Relaxed surfaces of VTiN2 (Pmmn)

Miller indices refer to the conventional cell with roughly a = 3.0 Å, b = 4.2 Å, c = 6.0 Å. A slab's termination, or an adsorbate's site, needn't be the most stable one. Unless it was free, the lattice is the bulk crystal's, which may come from another functional.

A (010) slab (24 N, 12 Ti and 12 V atoms), relaxed in r2SCAN with the first 16 atoms held:
48
Lattice="5.9662 0 0 -2.9831 5.9438 0 0 0 25.1791" pbc="T T F"
N 0.753 0.726 11.542
N 3.736 0.726 11.542
Ti -0.738 2.162 11.542
Ti 2.245 2.162 11.542
N 0.753 3.662 11.542
N 3.736 3.662 11.542
V -0.738 5.147 11.542
V 2.245 5.147 11.542
V 0.768 0.797 13.637
V 3.751 0.797 13.637
N -0.724 2.282 13.637
N 2.259 2.282 13.637
Ti 0.768 3.782 13.637
Ti 3.751 3.782 13.637
N -0.724 5.217 13.637
N 2.259 5.217 13.637
N 0.703 0.757 7.294
N 3.686 0.757 7.294
N 0.709 3.676 7.33
N 3.693 3.676 7.33
Ti -0.716 2.204 7.459
Ti 2.267 2.204 7.459
V -0.844 5.187 7.478
V 2.14 5.187 7.478
V 0.738 0.775 9.448
V 3.721 0.775 9.448
N -0.754 2.27 9.429
N 2.229 2.27 9.429
Ti 0.723 3.79 9.444
Ti 3.706 3.79 9.444
N -0.756 5.228 9.44
N 2.227 5.228 9.44
N 0.785 0.716 15.74
N 3.768 0.716 15.74
Ti -0.693 2.154 15.735
Ti 2.29 2.154 15.735
V -0.709 5.169 15.731
V 2.274 5.169 15.731
N 0.783 3.674 15.75
N 3.766 3.674 15.75
V 0.873 0.756 17.701
V 3.856 0.756 17.701
Ti 0.746 3.74 17.721
Ti 3.729 3.74 17.721
N -0.68 2.268 17.85
N 2.303 2.268 17.85
N -0.674 5.186 17.885
N 2.31 5.186 17.885

A (102) slab (40 N, 20 Ti and 20 V atoms), relaxed in r2SCAN with the first 16 atoms held:
80
Lattice="8.3835 0 0 -4.1501 8.4215 0 0 0 23.2166" pbc="T T F"
V 1.022 2.116 11.647
N 3.118 2.066 11.597
V 5.214 2.116 11.647
N 7.31 2.066 11.597
Ti -1.064 4.136 11.561
Ti 3.128 4.136 11.561
N 1.032 4.221 11.646
N 5.224 4.221 11.646
N -1.053 6.251 11.571
N 3.139 6.251 11.571
N -3.139 8.406 11.62
V -1.043 8.356 11.57
N 1.053 8.406 11.62
V 3.149 8.356 11.57
Ti 1.043 6.336 11.656
Ti 5.234 6.336 11.656
N 3.118 2.066 7.331
N 7.31 2.066 7.331
N 1.024 0.007 7.399
N 5.216 0.007 7.399
N 1.033 4.188 7.352
N 5.225 4.188 7.352
N -1.022 6.302 7.386
N 3.17 6.302 7.386
Ti 1.031 2.166 7.527
Ti 5.223 2.166 7.527
Ti -1.043 8.383 7.504
Ti 3.149 8.383 7.504
V -1.065 4.138 7.561
V 3.127 4.138 7.561
V 1.092 6.282 7.55
V 5.284 6.282 7.55
Ti 1.01 0.004 9.539
Ti 5.202 0.004 9.539
N 1.02 2.109 9.498
V 3.121 2.051 9.477
N 5.212 2.109 9.498
V 7.312 2.051 9.477
N -1.051 4.164 9.513
V 1.048 4.249 9.512
N 3.141 4.164 9.513
V 5.24 4.249 9.512
Ti -1.047 6.247 9.464
Ti 3.145 6.247 9.464
N -1.041 8.37 9.469
N 3.15 8.37 9.469
N 1.051 6.329 9.551
N 5.243 6.329 9.551
Ti 3.119 2.046 13.678
Ti 7.311 2.046 13.678
N 1.021 2.102 13.747
N 5.212 2.102 13.747
N -1.072 4.143 13.665
N 3.12 4.143 13.665
V -1.069 6.223 13.705
V 3.123 6.223 13.705
N 1.03 6.308 13.703
N 5.222 6.308 13.703
V -3.142 8.421 13.739
N -1.041 8.363 13.719
V 1.05 8.421 13.739
N 3.15 8.363 13.719
Ti 1.026 4.225 13.752
Ti 5.218 4.225 13.752
Ti 1.022 2.089 15.713
Ti 5.214 2.089 15.713
V -1.113 4.189 15.666
V 3.079 4.189 15.666
V 1.044 6.334 15.656
V 5.236 6.334 15.656
Ti -1.052 8.306 15.69
Ti 3.14 8.306 15.69
N 3.105 2.043 15.817
N 7.297 2.043 15.817
N 1.001 4.169 15.831
N 5.193 4.169 15.831
N -1.054 6.283 15.865
N 3.137 6.283 15.865
N -3.139 8.406 15.885
N 1.053 8.406 15.885

A (101) slab (32 N, 16 Ti and 16 V atoms), relaxed in r2SCAN with the first 24 atoms held:
64
Lattice="6.6504 0 0 -0.0263 8.3834 0 0 0 24.7581" pbc="T T F"
N 2.948 1.104 10.705
V 3.004 3.2 10.737
N 2.934 5.296 10.705
V 2.991 7.392 10.737
V 0.917 1.108 11.355
N 0.973 3.204 11.387
V 0.904 5.3 11.355
N 0.96 7.396 11.387
N 5.571 1.112 12.022
N 5.558 5.304 12.022
Ti 5.672 3.208 12.076
Ti 5.659 7.4 12.076
Ti 3.561 1.116 12.682
N 3.662 3.213 12.736
Ti 3.548 5.308 12.682
N 3.649 7.404 12.736
N 1.609 1.121 13.371
V 1.666 3.217 13.403
N 1.596 5.312 13.371
V 1.653 7.408 13.403
V 6.229 1.125 14.021
V 6.216 5.316 14.021
N 6.286 3.221 14.053
N 6.272 7.412 14.053
N 6.14 3.201 7.398
N 6.126 7.393 7.398
Ti 6.05 1.094 7.527
Ti 6.037 5.286 7.527
N 4.233 1.078 8.047
N 4.22 5.269 8.047
V 4.288 3.15 8.268
V 4.275 7.341 8.268
N 2.321 3.219 8.695
N 2.308 7.41 8.695
V 2.393 1.167 8.874
V 2.38 5.359 8.874
N 0.302 1.112 9.288
Ti 0.461 3.201 9.259
N 0.289 5.304 9.288
Ti 0.448 7.393 9.259
Ti 4.938 1.115 10.077
N 5.017 3.206 10.098
Ti 4.925 5.307 10.077
N 5.004 7.398 10.098
N 4.216 1.118 14.66
Ti 4.295 3.21 14.681
N 4.203 5.31 14.66
Ti 4.282 7.401 14.681
Ti 2.122 1.124 15.499
N 2.28 3.213 15.47
Ti 2.109 5.316 15.499
N 2.267 7.405 15.47
V 0.19 3.158 15.884
V 0.177 7.349 15.884
N 0.261 1.106 16.063
N 0.248 5.298 16.063
V 4.945 1.175 16.49
V 4.932 5.367 16.49
N 5 3.247 16.711
N 4.987 7.439 16.711
Ti 3.183 3.231 17.231
Ti 3.17 7.423 17.231
N 3.094 1.124 17.36
N 3.08 5.315 17.36
